Relaxed structures: P-4m2 AlInP2(112) [zincblende (110)] on Fd-3m Ge(110)

1 cell of AlInP2(112) on 2 of Ge(110), with [1-10] along [001]; the film is strained by +0.0% and −0.2% in the plane and +0.1% along its normal. The learned potential PET-MAD placed the film on the substrate, for up to three pairs of terminations. DFT then relaxed up to 6 Å on each side of the interface, with the rest of the substrate held and the rest of the film rigid, and the same atoms of each slab alone.

The interface (9 Al, 44 Ge, 4 H, 9 In and 18 P atoms), relaxed in r2SCAN+rVV10:
84
Lattice="0 5.658 0 -8.0016 0 0 0 0 53.76" pbc="T T F"
H -7.991 1.942 7.106
H -3.99 1.942 7.106
H -6 5.136 7.102
H -1.999 5.136 7.102
Ge -7.998 2.852 8.348
Ge -3.997 2.852 8.348
Ge -5.997 4.229 8.348
Ge -1.997 4.229 8.348
Ge -5.998 0.001 10.319
Ge -1.997 0.001 10.319
Ge -7.998 1.418 10.319
Ge -3.997 1.418 10.319
Ge -8 2.829 12.322
Ge -3.999 2.829 12.322
Ge -5.999 4.246 12.321
Ge -1.998 4.246 12.321
Ge -6.001 0 14.322
Ge -2 0 14.322
Ge -4.001 1.415 14.322
Ge 0 1.415 14.322
Ge -4.001 2.829 16.323
Ge 0 2.829 16.323
Ge -6.001 4.244 16.323
Ge -2 4.244 16.323
Ge -6.001 0 18.323
Ge -2 0 18.323
Ge -4.001 1.415 18.323
Ge 0 1.415 18.323
Ge -4.001 2.829 20.323
Ge 0 2.829 20.323
Ge -6.001 4.244 20.323
Ge -2 4.244 20.323
Ge -6.001 0 22.324
Ge -2 0 22.324
Ge -4.001 1.415 22.324
Ge 0 1.415 22.324
Ge -4.003 2.818 24.317
Ge -0.001 2.837 24.312
Ge -5.997 4.245 24.339
Ge -2.008 4.24 24.328
Ge -6.018 0.011 26.347
Ge -3.998 1.411 26.317
Ge -0.008 1.424 26.298
Ge -1.99 5.651 26.336
Ge -4.01 2.83 28.3
Ge -6.053 4.167 28.302
Ge -1.953 4.166 28.304
Ge -7.995 2.681 28.381
Al -7.964 1.148 30.348
In -4.056 1.196 30.3
P -1.926 5.457 30.282
P -6.088 5.321 30.371
P -7.921 2.53 32.279
Al -6.005 3.928 32.335
In -2.026 3.934 32.319
P -4.111 2.51 32.463
P -5.935 5.35 34.254
Al -4.021 1.101 34.365
In -0.025 1.107 34.365
P -2.112 5.341 34.433
P -3.934 2.517 36.275
In -6.022 3.94 36.368
Al -2.03 3.943 36.361
P -0.119 2.528 36.453
P -1.945 5.346 38.283
In -4.033 1.111 38.376
Al -0.04 1.114 38.368
P -6.132 5.357 38.461
P -7.957 2.517 40.291
Al -6.053 3.943 40.376
In -2.044 3.94 40.383
P -4.143 2.528 40.469
P -5.96 5.31 42.323
Al -4.061 1.098 42.358
In -0.041 1.087 42.357
P -2.145 5.336 42.496
P -3.974 2.534 44.273
P -0.154 2.506 44.47
In -6.073 3.941 44.498
Al -2.055 3.929 44.451
Al -0.1 0.689 45.947
In -4.036 0.724 45.987
P -1.966 5.094 46.511
P -6.171 5.292 46.677

The strained slab of P-4m2 AlInP2(112) [zincblende (110)] alone (9 Al, 9 In and 18 P atoms), relaxed in r2SCAN+rVV10:
36
Lattice="0 5.658 0 -8.0016 0 0 0 0 30.24" pbc="T T F"
P -1.901 5.284 6.803
P -6.129 5.079 6.964
In -4.049 0.709 7.47
Al -7.983 0.686 7.556
P -7.924 2.507 9.023
Al -6.018 3.931 9.034
In -2.015 3.933 8.975
P -4.109 2.519 9.203
P -5.931 5.324 11.001
Al -4.016 1.087 11.121
In -0.035 1.076 11.133
P -2.12 5.299 11.156
P -3.935 2.505 13.022
In -6.023 3.928 13.115
Al -2.03 3.931 13.107
P -0.12 2.516 13.2
P -1.946 5.334 15.029
In -4.034 1.099 15.122
Al -0.041 1.101 15.115
P -6.133 5.345 15.208
P -7.958 2.505 17.037
Al -6.054 3.931 17.122
In -2.045 3.928 17.13
P -4.143 2.516 17.215
Al -4.062 1.085 19.105
In -0.042 1.075 19.103
P -5.961 5.298 19.07
P -2.146 5.324 19.243
P -3.975 2.522 21.02
P -0.155 2.494 21.217
In -6.074 3.929 21.245
Al -2.055 3.917 21.197
In -4.037 0.712 22.734
Al -0.1 0.677 22.693
P -1.967 5.082 23.258
P -6.171 5.279 23.424
